Relaxed structures: Fm-3m NaCl(100) on P63/m Si3N4(10-10)

6 cells of NaCl(100) on 4 of Si3N4(10-10), with [011] along [1-210]; the film is strained by −1.4% and −3.2% in the plane and +1.1% along its normal. The learned potential PET-MAD placed the film on the substrate, for up to three pairs of terminations. DFT then relaxed up to 6 Å on each side of the interface, with the rest of the substrate held and the rest of the film rigid, and the same atoms of each slab alone.

The interface (42 Cl, 96 N, 42 Na and 72 Si atoms), relaxed in r2SCAN+rVV10:
252
Lattice="0 7.5971 0 -11.6109 0 0 0 0 51.2" pbc="T T F"
N -9.431 3.792 6.655
N -6.529 3.792 6.655
N -3.626 3.792 6.655
N -0.723 3.792 6.655
N -9.435 6.566 6.773
N -6.533 6.566 6.773
N -3.63 6.566 6.773
N -0.727 6.566 6.773
Si -10.887 7.366 6.834
Si -7.984 7.366 6.834
Si -5.082 7.366 6.834
Si -2.179 7.366 6.834
N -10.886 1.39 6.956
N -7.983 1.39 6.956
N -5.08 1.39 6.956
N -2.178 1.39 6.956
Si -9.434 2.332 7.361
Si -6.531 2.332 7.361
Si -3.629 2.332 7.361
Si -0.726 2.332 7.361
Si -9.433 5.009 7.729
Si -6.53 5.009 7.729
Si -3.628 5.009 7.729
Si -0.725 5.009 7.729
N -10.885 5.274 8.684
N -7.982 5.274 8.684
N -5.079 5.274 8.684
N -2.177 5.274 8.684
N -9.434 2.349 9.117
N -6.531 2.349 9.117
N -3.628 2.349 9.117
N -0.725 2.349 9.117
Si -10.885 2.409 10.06
Si -7.982 2.409 10.06
Si -5.079 2.409 10.06
Si -2.177 2.409 10.06
Si -10.887 5.399 10.42
Si -7.984 5.399 10.42
Si -5.081 5.399 10.42
Si -2.179 5.399 10.42
N -9.436 6.233 10.863
N -6.533 6.233 10.863
N -3.63 6.233 10.863
N -0.728 6.233 10.863
N -10.886 1.015 11.079
N -7.983 1.015 11.079
N -5.08 1.015 11.079
N -2.177 1.015 11.079
N -10.886 3.803 11.084
N -7.983 3.803 11.084
N -5.08 3.803 11.084
N -2.177 3.803 11.084
Si -9.434 0.215 11.571
Si -6.531 0.215 11.571
Si -3.628 0.215 11.571
Si -0.726 0.215 11.571
Si -10.885 3.583 12.807
Si -7.982 3.583 12.807
Si -5.08 3.583 12.807
Si -2.177 3.583 12.807
N -9.434 0 13.286
N -6.531 0 13.286
N -3.628 0 13.286
N -0.726 0 13.286
N -9.434 2.776 13.306
N -6.531 2.776 13.306
N -3.628 2.776 13.306
N -0.726 2.776 13.306
N -10.885 5.169 13.507
N -7.982 5.169 13.507
N -5.08 5.169 13.507
N -2.177 5.169 13.507
Si -9.434 6.005 13.957
Si -6.531 6.005 13.957
Si -3.628 6.005 13.957
Si -0.726 6.005 13.957
Si -9.434 1.377 14.329
Si -6.531 1.377 14.329
Si -3.628 1.377 14.329
Si -0.726 1.377 14.329
N -10.885 1.406 15.278
N -7.982 1.406 15.278
N -5.08 1.406 15.278
N -2.177 1.406 15.278
N -9.434 6.191 15.68
N -6.531 6.191 15.68
N -3.628 6.191 15.68
N -0.726 6.191 15.68
Si -10.885 6.22 16.628
Si -7.982 6.22 16.628
Si -5.08 6.22 16.628
Si -2.177 6.22 16.628
Si -10.885 1.592 17.001
Si -7.982 1.592 17.001
Si -5.08 1.592 17.001
Si -2.177 1.592 17.001
N -9.434 2.428 17.45
N -6.531 2.428 17.45
N -3.628 2.428 17.45
N -0.726 2.428 17.45
N -10.885 0 17.672
N -7.982 0 17.672
N -5.08 0 17.672
N -2.177 0 17.672
N -10.885 4.821 17.651
N -7.982 4.821 17.651
N -5.08 4.821 17.651
N -2.177 4.821 17.651
Si -9.434 4.014 18.151
Si -6.531 4.014 18.151
Si -3.628 4.014 18.151
Si -0.726 4.014 18.151
Si -10.885 7.382 19.386
Si -7.982 7.382 19.386
Si -5.08 7.382 19.386
Si -2.177 7.382 19.386
N -9.438 3.816 19.872
N -6.531 3.808 19.882
N -3.625 3.818 19.871
N -0.726 3.821 19.872
N -9.438 6.583 19.903
N -6.531 6.582 19.888
N -3.623 6.583 19.905
N -0.726 6.588 19.93
N -10.884 1.385 20.039
N -7.981 1.383 20.033
N -5.082 1.383 20.035
N -2.18 1.385 20.039
Si -9.425 2.207 20.498
Si -6.532 2.195 20.52
Si -3.638 2.208 20.497
Si -0.726 2.209 20.481
Si -9.428 5.188 20.936
Si -6.532 5.196 20.929
Si -3.634 5.188 20.939
Si -0.726 5.177 20.951
N -10.879 5.22 21.918
N -2.183 5.212 21.924
N -7.98 5.255 21.887
N -5.083 5.259 21.887
N -9.413 2.333 22.211
N -6.535 2.252 22.245
N -3.651 2.341 22.209
N -0.727 2.343 22.201
Si -10.868 2.454 23.136
Si -2.196 2.452 23.135
Si -7.979 2.444 23.199
Si -5.088 2.44 23.194
Si -7.962 5.21 23.649
Si -5.106 5.209 23.648
Si -10.842 5.12 23.684
Si -2.22 5.114 23.693
Si -0.726 0.038 23.875
N -10.896 0.841 23.92
N -2.17 0.833 23.901
N -6.533 6.129 24.135
N -8.016 0.931 24.224
N -5.043 0.924 24.209
N -5.107 3.692 24.244
N -0.726 6.007 24.165
N -9.429 6.06 24.182
N -3.636 6.051 24.195
N -10.865 3.602 24.313
N -2.207 3.591 24.33
N -7.971 3.695 24.252
Si -9.471 0.1 24.487
Si -3.589 0.096 24.483
Si -6.529 0.146 24.567
Na -0.69 3.257 26.062
Na -4.212 3.064 26.175
Na -8.583 2.954 26.268
Cl -9.956 0.376 26.678
Cl -3.074 0.403 26.661
Cl -6.516 0.251 26.79
Na -0.637 6.285 27.5
Na -8.316 5.931 27.599
Na -4.643 5.978 27.636
Cl -6.445 4.076 27.679
Cl -10.411 4.363 27.693
Cl -2.514 4.434 27.711
Cl -8.388 6.386 30.316
Cl -4.553 6.389 30.341
Cl -0.66 6.434 30.292
Na -10.359 4.406 30.391
Na -6.468 4.37 30.392
Na -2.58 4.41 30.404
Na -10.324 0.703 30.52
Na -6.471 0.724 30.483
Na -2.613 0.701 30.523
Cl -8.421 2.529 30.495
Cl -4.515 2.529 30.5
Cl -0.666 2.514 30.483
Cl -10.34 0.653 33.248
Cl -6.469 0.653 33.248
Cl -2.599 0.653 33.248
Na -8.404 2.553 33.248
Na -4.534 2.553 33.248
Na -0.664 2.553 33.248
Cl -10.34 4.452 33.248
Cl -6.469 4.452 33.248
Cl -2.599 4.452 33.248
Na -8.404 6.351 33.248
Na -4.534 6.351 33.248
Na -0.664 6.351 33.248
Na -10.34 0.653 36.055
Na -6.469 0.653 36.055
Na -2.599 0.653 36.055
Cl -8.404 2.553 36.055
Cl -4.534 2.553 36.055
Cl -0.664 2.553 36.055
Na -10.34 4.452 36.055
Na -6.469 4.452 36.055
Na -2.599 4.452 36.055
Cl -8.404 6.351 36.055
Cl -4.534 6.351 36.055
Cl -0.664 6.351 36.055
Cl -10.34 0.653 38.862
Cl -6.469 0.653 38.862
Cl -2.599 0.653 38.862
Na -8.404 2.553 38.862
Na -4.534 2.553 38.862
Na -0.664 2.553 38.862
Cl -10.34 4.452 38.862
Cl -6.469 4.452 38.862
Cl -2.599 4.452 38.862
Na -8.404 6.351 38.862
Na -4.534 6.351 38.862
Na -0.664 6.351 38.862
Na -10.33 0.659 41.685
Na -6.46 0.659 41.685
Na -2.59 0.659 41.685
Cl -8.4 2.554 41.654
Cl -4.529 2.554 41.654
Cl -0.659 2.554 41.654
Na -10.33 4.457 41.685
Na -6.46 4.457 41.685
Na -2.59 4.457 41.685
Cl -8.4 6.353 41.654
Cl -4.529 6.353 41.654
Cl -0.659 6.353 41.654
Na -8.401 2.553 44.415
Na -4.531 2.553 44.415
Na -0.661 2.553 44.415
Na -8.401 6.351 44.415
Na -4.531 6.351 44.415
Na -0.661 6.351 44.415
Cl -10.336 0.652 44.53
Cl -6.466 0.652 44.53
Cl -2.596 0.652 44.53
Cl -10.336 4.451 44.53
Cl -6.466 4.451 44.53
Cl -2.596 4.451 44.53

The strained slab of Fm-3m NaCl(100) alone (42 Cl and 42 Na atoms), relaxed in r2SCAN+rVV10:
84
Lattice="0 7.5971 0 -11.6109 0 0 0 0 30.24" pbc="T T F"
Cl -10.341 0.685 6.65
Cl -6.471 0.685 6.648
Cl -2.6 0.682 6.648
Cl -10.344 4.486 6.65
Cl -6.473 4.482 6.649
Cl -2.602 4.482 6.65
Na -8.407 2.586 6.764
Na -4.535 2.583 6.767
Na -0.667 2.582 6.765
Na -8.406 6.382 6.766
Na -4.537 6.384 6.765
Na -0.662 6.377 6.768
Na -10.344 0.684 9.48
Na -6.475 0.684 9.479
Na -2.606 0.683 9.482
Cl -8.409 2.583 9.517
Cl -4.54 2.582 9.518
Cl -0.669 2.582 9.518
Na -10.346 4.481 9.481
Na -6.476 4.481 9.48
Na -2.605 4.483 9.478
Cl -8.411 6.38 9.519
Cl -4.54 6.381 9.516
Cl -0.669 6.381 9.52
Cl -10.347 0.681 12.309
Cl -6.477 0.681 12.309
Cl -2.606 0.681 12.309
Na -8.412 2.58 12.309
Na -4.542 2.58 12.309
Na -0.671 2.58 12.309
Cl -10.347 4.479 12.309
Cl -6.477 4.479 12.309
Cl -2.606 4.479 12.309
Na -8.412 6.379 12.309
Na -4.542 6.379 12.309
Na -0.671 6.379 12.309
Na -10.347 0.681 15.116
Na -6.477 0.681 15.116
Na -2.606 0.681 15.116
Cl -8.412 2.58 15.116
Cl -4.542 2.58 15.116
Cl -0.671 2.58 15.116
Na -10.347 4.479 15.116
Na -6.477 4.479 15.116
Na -2.606 4.479 15.116
Cl -8.412 6.379 15.116
Cl -4.542 6.379 15.116
Cl -0.671 6.379 15.116
Cl -10.347 0.681 17.923
Cl -6.477 0.681 17.923
Cl -2.606 0.681 17.923
Na -8.412 2.58 17.923
Na -4.542 2.58 17.923
Na -0.671 2.58 17.923
Cl -10.347 4.479 17.923
Cl -6.477 4.479 17.923
Cl -2.606 4.479 17.923
Na -8.412 6.379 17.923
Na -4.542 6.379 17.923
Na -0.671 6.379 17.923
Na -10.337 0.686 20.746
Na -6.467 0.686 20.746
Na -2.597 0.686 20.746
Cl -8.407 2.581 20.715
Cl -4.537 2.581 20.715
Cl -0.666 2.581 20.715
Na -10.337 4.484 20.746
Na -6.467 4.484 20.746
Na -2.597 4.484 20.746
Cl -8.407 6.38 20.715
Cl -4.537 6.38 20.715
Cl -0.666 6.38 20.715
Na -8.409 2.58 23.477
Na -4.538 2.58 23.477
Na -0.668 2.58 23.477
Na -8.409 6.379 23.477
Na -4.538 6.379 23.477
Na -0.668 6.379 23.477
Cl -10.344 0.68 23.592
Cl -6.473 0.68 23.592
Cl -2.603 0.68 23.592
Cl -10.344 4.478 23.592
Cl -6.473 4.478 23.592
Cl -2.603 4.478 23.592
